Relaxed structures from a DFT study of CN on Te's site in free-standing monolayer 2H-MoTe2

They can include metastable forms and reference structures, such as a clean host or a free molecule. Learned potentials proposed many of the starting structures, and made any amorphous part.

A slab (CMo36NTe71, net moment 1 μB), relaxed in rev-vdW-DF2:
109
Lattice="21.2289 0 0 -10.6145 18.3848 0 0 0 20" pbc="T T F"
Te 17.616 2.017 8.108
Te -0.013 2.069 8.114
Te -1.793 5.193 8.107
Te 3.579 2.016 8.194
Te 7.083 2.037 8.243
Te 10.607 2.037 8.227
Te 14.119 2.035 8.204
Te 5.291 5.096 8.241
Te 8.83 5.107 8.235
Te 12.36 5.111 8.219
Te 15.899 5.116 8.205
Te -3.549 8.209 8.211
Te 0.005 8.196 8.212
Te 10.597 8.177 8.236
Te 14.136 8.186 8.214
Te -5.311 11.249 8.227
Te -1.761 11.248 8.226
Te 8.839 11.239 8.247
Te 12.372 11.244 8.238
Te -7.073 14.302 8.23
Te -3.523 14.297 8.23
Te 0.016 14.295 8.238
Te 3.554 14.293 8.246
Te 10.611 14.309 8.239
Te -5.277 17.345 8.217
Te -8.83 17.367 8.236
Te -1.755 17.356 8.229
Te 1.773 17.354 8.232
Te 5.313 17.355 8.237
Te 1.73 5.02 8.303
Te 3.528 8.138 8.251
Te 7.062 8.164 8.256
Te 1.782 11.228 8.254
Te 5.312 11.228 8.258
Te 7.097 14.311 8.253
Te 8.901 17.406 8.253
Mo 19.313 3.153 9.895
Mo 14.152 0.008 10.032
Mo 0.081 0.092 10.042
Mo 17.712 0.051 10.01
Mo 5.298 3.05 10.049
Mo 15.915 3.039 9.99
Mo 8.853 3.066 10.044
Mo 12.377 3.065 10.029
Mo -3.536 6.144 9.991
Mo 10.6 6.13 10.041
Mo 14.133 6.14 10.015
Mo -0.09 6.152 10.008
Mo -1.765 9.206 10.03
Mo 12.376 9.194 10.04
Mo 15.906 9.2 10.027
Mo -7.079 12.263 10.04
Mo -3.532 12.257 10.039
Mo 0.002 12.255 10.049
Mo -8.842 15.319 10.043
Mo -5.295 15.315 10.038
Mo -1.756 15.32 10.044
Mo -7.032 18.38 10.028
Mo -3.525 18.368 10.041
Mo 0.007 18.382 10.041
Mo 1.816 2.854 10.055
Mo 3.534 6.095 10.062
Mo 7.063 6.109 10.056
Mo 1.764 9.17 10.053
Mo 5.29 9.178 10.063
Mo 8.838 9.195 10.056
Mo 3.548 12.258 10.061
Mo 7.084 12.264 10.063
Mo 10.608 12.268 10.053
Mo 1.783 15.318 10.05
Mo 5.323 15.324 10.054
Mo 8.869 15.353 10.059
C -0.4 2.356 10.899
N 0.512 1.745 11.468
Te 7.088 2.033 11.846
Te 10.623 2.042 11.85
Te 14.159 2.054 11.832
Te 17.703 2.074 11.81
Te 1.698 4.995 11.788
Te -1.8 5.097 11.812
Te 12.383 5.11 11.838
Te 15.919 5.105 11.792
Te -3.546 8.168 11.822
Te 14.149 8.168 11.841
Te -5.308 11.234 11.843
Te -8.815 17.368 11.839
Te 5.335 17.392 11.831
Te 8.907 17.453 11.831
Te 3.588 1.991 11.893
Te 5.293 5.084 11.872
Te 8.843 5.102 11.86
Te 3.518 8.135 11.871
Te -0.019 8.157 11.852
Te 7.068 8.159 11.863
Te 10.612 8.17 11.855
Te -1.77 11.232 11.853
Te 1.77 11.223 11.857
Te 5.311 11.23 11.869
Te 8.848 11.238 11.869
Te 12.383 11.237 11.851
Te -7.068 14.301 11.85
Te -3.527 14.295 11.85
Te 0.01 14.298 11.857
Te 3.552 14.305 11.866
Te 7.097 14.323 11.867
Te 10.624 14.313 11.866
Te -5.289 17.348 11.853
Te -1.755 17.359 11.855
Te 1.782 17.368 11.851

A slab (CMo36NTe71, charge -1), relaxed in r2SCAN+rVV10:
109
Lattice="21.2375 0 0 -10.6187 18.3922 0 0 0 20" pbc="T T F"
Te 0.076 2.091 8.034
Te 3.601 2.005 8.23
Te 1.763 5.187 8.23
Te 7.097 2.03 8.313
Te 10.621 2.039 8.321
Te 14.154 2.042 8.314
Te 5.319 5.119 8.282
Te 8.859 5.112 8.323
Te 15.918 5.134 8.328
Te -0.028 8.186 8.317
Te 3.533 8.202 8.314
Te 7.083 8.187 8.323
Te 10.628 8.183 8.34
Te 1.756 11.248 8.332
Te 5.303 11.249 8.321
Te -0.009 14.303 8.336
Te 3.541 14.314 8.34
Te 7.071 14.306 8.312
Te 10.633 14.289 8.328
Te -5.316 17.346 8.317
Te -1.772 17.36 8.333
Te 1.775 17.373 8.339
Te 5.326 17.384 8.305
Te 17.743 2.095 8.377
Te -1.814 5.04 8.413
Te 12.394 5.112 8.351
Te -3.55 8.175 8.353
Te 14.164 8.186 8.368
Te -5.312 11.242 8.363
Te -1.783 11.236 8.363
Te 8.85 11.249 8.351
Te 12.398 11.245 8.368
Te -7.086 14.301 8.352
Te -3.553 14.301 8.363
Te -8.933 17.373 8.413
Te 8.913 17.389 8.379
Mo 1.795 3.084 9.971
Mo 3.549 0.016 10.09
Mo 10.61 0.006 10.123
Mo 14.182 0.003 10.119
Mo 17.69 0.001 10.104
Mo -0.031 0.344 10.125
Mo -1.492 2.87 10.125
Mo 12.382 3.044 10.125
Mo 5.303 3.074 10.071
Mo 8.851 3.063 10.112
Mo 15.856 3.118 10.122
Mo 0.016 6.137 10.091
Mo 3.541 6.127 10.071
Mo 7.07 6.129 10.1
Mo 10.611 6.138 10.129
Mo 14.163 6.134 10.148
Mo -1.773 9.178 10.148
Mo 1.749 9.195 10.115
Mo 5.305 9.205 10.112
Mo 8.848 9.192 10.129
Mo -0.002 12.268 10.138
Mo 3.537 12.256 10.123
Mo 7.053 12.271 10.125
Mo 10.619 12.27 10.147
Mo 8.852 15.241 10.121
Mo -5.329 15.339 10.147
Mo -1.768 15.327 10.138
Mo 1.76 15.325 10.127
Mo 5.322 15.351 10.119
Mo -3.554 18.381 10.114
Mo 17.632 6.157 10.161
Mo -5.297 9.21 10.163
Mo 12.384 9.197 10.152
Mo -7.064 12.272 10.163
Mo -3.549 12.26 10.158
Mo 12.377 15.262 10.16
C 0.427 2.294 11.147
Te 3.504 2.068 11.844
Te 17.733 2.087 11.844
Te 1.769 5.072 11.844
Te 8.902 17.384 11.842
N -0.446 1.791 11.865
Te 10.608 2.043 11.92
Te 14.155 2.036 11.93
Te 7.056 2.051 11.886
Te -1.743 5.008 11.862
Te 5.295 5.104 11.879
Te 8.833 5.107 11.905
Te 12.378 5.099 11.918
Te 0.003 8.142 11.921
Te 3.531 8.156 11.886
Te 7.066 8.167 11.905
Te 10.608 8.172 11.934
Te 14.156 8.176 11.943
Te -1.764 11.233 11.934
Te 1.769 11.232 11.918
Te 5.3 11.236 11.92
Te 8.831 11.242 11.917
Te 12.385 11.244 11.942
Te -3.546 14.319 11.934
Te 0.001 14.309 11.933
Te 3.547 14.314 11.906
Te 7.067 14.31 11.931
Te -8.925 17.449 11.863
Te -5.339 17.395 11.92
Te -1.78 17.38 11.918
Te 1.778 17.378 11.907
Te 5.34 17.392 11.923
Te 15.912 5.106 11.963
Te -3.535 8.172 11.966
Te -5.308 11.245 11.963
Te -7.081 14.316 11.965
Te 10.606 14.299 11.961

A slab (CMo36NTe71, charge -1), relaxed in rev-vdW-DF2:
109
Lattice="21.2289 0 0 -10.6145 18.3848 0 0 0 20" pbc="T T F"
Te 0.08 2.089 8.006
Te 3.598 2.007 8.226
Te 1.768 5.177 8.226
Te 7.096 2.03 8.315
Te 10.626 2.04 8.321
Te 14.164 2.041 8.315
Te 5.322 5.115 8.278
Te 8.86 5.11 8.32
Te 15.917 5.129 8.324
Te -0.024 8.176 8.314
Te 3.537 8.194 8.315
Te 7.086 8.182 8.32
Te 10.63 8.18 8.339
Te 1.76 11.24 8.331
Te 5.31 11.246 8.321
Te -0.006 14.295 8.335
Te 3.542 14.305 8.337
Te 7.079 14.308 8.313
Te 10.632 14.285 8.325
Te -5.315 17.341 8.314
Te -1.769 17.353 8.331
Te 1.776 17.364 8.337
Te 5.323 17.372 8.302
Te 17.739 2.078 8.362
Te -1.805 5.018 8.415
Te 12.398 5.111 8.351
Te -3.542 8.162 8.354
Te 14.165 8.183 8.364
Te -5.306 11.236 8.363
Te -1.779 11.227 8.363
Te 8.856 11.245 8.35
Te 12.4 11.24 8.364
Te -7.085 14.3 8.353
Te -3.55 14.295 8.363
Te -8.94 17.377 8.414
Te 8.9 17.387 8.364
Mo 1.785 3.074 9.988
Mo 3.547 0.022 10.102
Mo 10.61 0.005 10.137
Mo 14.179 0 10.133
Mo -0.062 0.366 10.135
Mo -1.485 2.826 10.135
Mo 12.392 3.044 10.139
Mo 5.3 3.077 10.086
Mo 8.854 3.064 10.126
Mo 15.868 3.12 10.136
Mo 0.024 6.125 10.102
Mo 3.546 6.116 10.086
Mo 7.072 6.126 10.114
Mo 10.612 6.135 10.143
Mo 1.751 9.188 10.128
Mo 5.311 9.2 10.126
Mo 8.849 9.187 10.142
Mo 3.54 12.249 10.137
Mo 7.062 12.274 10.138
Mo 8.863 15.244 10.135
Mo 1.763 15.318 10.14
Mo 5.322 15.342 10.132
Mo -3.551 18.372 10.128
Mo 7.069 18.382 10.117
Mo 14.167 6.135 10.162
Mo 17.631 6.143 10.176
Mo -5.289 9.202 10.177
Mo -1.766 9.168 10.162
Mo 12.387 9.194 10.166
Mo -7.059 12.268 10.177
Mo -3.544 12.253 10.172
Mo 0.003 12.26 10.151
Mo 10.627 12.266 10.161
Mo -5.327 15.335 10.161
Mo -1.765 15.321 10.151
Mo 12.368 15.262 10.175
C 0.41 2.279 11.166
N -0.465 1.775 11.907
Te 10.613 2.044 11.947
Te 3.499 2.069 11.875
Te 7.056 2.05 11.913
Te 17.729 2.074 11.884
Te -1.733 4.981 11.88
Te 1.772 5.06 11.875
Te 5.299 5.102 11.911
Te 8.835 5.105 11.935
Te 12.382 5.098 11.946
Te 0.008 8.129 11.95
Te 3.534 8.149 11.913
Te 7.069 8.163 11.935
Te 1.773 11.223 11.947
Te 5.307 11.233 11.947
Te 8.836 11.238 11.945
Te 3.549 14.305 11.936
Te -5.339 17.391 11.949
Te -1.777 17.373 11.947
Te 1.78 17.369 11.936
Te 8.892 17.38 11.882
Te -8.935 17.457 11.881
Te 14.165 2.035 11.956
Te 15.911 5.101 11.994
Te -3.526 8.16 11.994
Te 10.61 8.169 11.962
Te 14.157 8.172 11.974
Te -5.302 11.239 11.991
Te -1.76 11.224 11.963
Te 12.386 11.239 11.974
Te -7.079 14.315 11.994
Te -3.543 14.313 11.963
Te 0.004 14.302 11.961
Te 7.075 14.313 11.957
Te 10.604 14.294 11.993
Te 5.339 17.381 11.953

A slab (CMo36NTe71, charge -2, net moment 1 μB), relaxed in rev-vdW-DF2:
109
Lattice="21.2289 0 0 -10.6145 18.3848 0 0 0 20" pbc="T T F"
Te 0.084 2.092 7.999
Te 3.602 1.998 8.215
Te 1.763 5.186 8.213
Te 7.097 2.021 8.303
Te 10.622 2.034 8.316
Te 14.153 2.037 8.3
Te 5.314 5.11 8.278
Te 8.857 5.105 8.317
Te 12.393 5.105 8.348
Te 15.913 5.133 8.322
Te -3.543 8.171 8.338
Te -0.027 8.18 8.309
Te 3.531 8.2 8.303
Te 7.08 8.183 8.317
Te 10.628 8.179 8.334
Te 1.758 11.244 8.325
Te 5.304 11.246 8.316
Te 8.849 11.245 8.348
Te -7.077 14.293 8.337
Te -0.003 14.297 8.33
Te 3.545 14.309 8.336
Te 7.07 14.302 8.298
Te 10.632 14.28 8.324
Te -5.314 17.335 8.31
Te -1.767 17.35 8.326
Te 1.781 17.365 8.336
Te 5.333 17.379 8.305
Te 17.741 2.096 8.379
Te -1.818 5.029 8.421
Te 14.165 8.183 8.365
Te -5.304 11.236 8.361
Te -1.777 11.229 8.36
Te 12.4 11.241 8.365
Te -3.547 14.294 8.36
Te -8.938 17.359 8.423
Te 8.917 17.381 8.38
Mo 1.796 3.082 9.968
Mo 3.56 0.016 10.098
Mo 10.611 0.003 10.132
Mo 14.181 0.008 10.13
Mo 17.691 0.001 10.118
Mo -0.036 0.384 10.14
Mo -1.456 2.842 10.139
Mo 12.387 3.032 10.133
Mo 5.305 3.059 10.076
Mo 8.847 3.054 10.12
Mo 15.835 3.118 10.13
Mo 0.026 6.139 10.097
Mo 3.533 6.13 10.075
Mo 7.069 6.125 10.106
Mo 10.608 6.134 10.137
Mo 1.752 9.192 10.121
Mo 5.299 9.2 10.119
Mo 8.847 9.185 10.137
Mo 0.004 12.265 10.146
Mo 3.539 12.252 10.132
Mo 7.05 12.277 10.133
Mo 8.844 15.219 10.13
Mo -1.76 15.319 10.147
Mo 1.764 15.318 10.136
Mo 5.328 15.341 10.13
Mo -3.547 18.37 10.122
Mo 14.16 6.13 10.156
Mo 17.615 6.174 10.172
Mo -5.279 9.203 10.173
Mo -1.774 9.171 10.156
Mo 12.382 9.191 10.161
Mo -7.053 12.275 10.173
Mo -3.539 12.255 10.167
Mo 10.62 12.262 10.156
Mo 12.39 15.231 10.173
Mo -5.328 15.326 10.157
C 0.419 2.286 11.136
N -0.449 1.781 11.897
Te 7.052 2.044 11.909
Te 10.607 2.039 11.941
Te 3.493 2.066 11.861
Te 17.733 2.098 11.862
Te -1.744 5 11.871
Te 1.767 5.059 11.862
Te 5.288 5.096 11.89
Te 8.83 5.101 11.924
Te 12.376 5.092 11.938
Te 0.006 8.135 11.942
Te 3.527 8.15 11.909
Te 7.063 8.161 11.924
Te 1.772 11.225 11.941
Te 5.3 11.231 11.94
Te 8.829 11.237 11.938
Te 3.55 14.308 11.93
Te -8.926 17.437 11.872
Te -5.336 17.386 11.943
Te -1.776 17.37 11.941
Te 1.783 17.37 11.93
Te 5.346 17.386 11.947
Te 8.914 17.372 11.86
Te 14.155 2.033 11.961
Te 15.906 5.104 11.987
Te -3.527 8.171 11.999
Te 10.607 8.167 11.957
Te 14.157 8.171 11.963
Te -5.299 11.239 11.984
Te -1.757 11.226 11.956
Te 12.386 11.239 11.964
Te -7.069 14.307 12.001
Te -3.539 14.313 11.956
Te 0.007 14.303 11.957
Te 7.068 14.306 11.963
Te 10.604 14.288 11.985
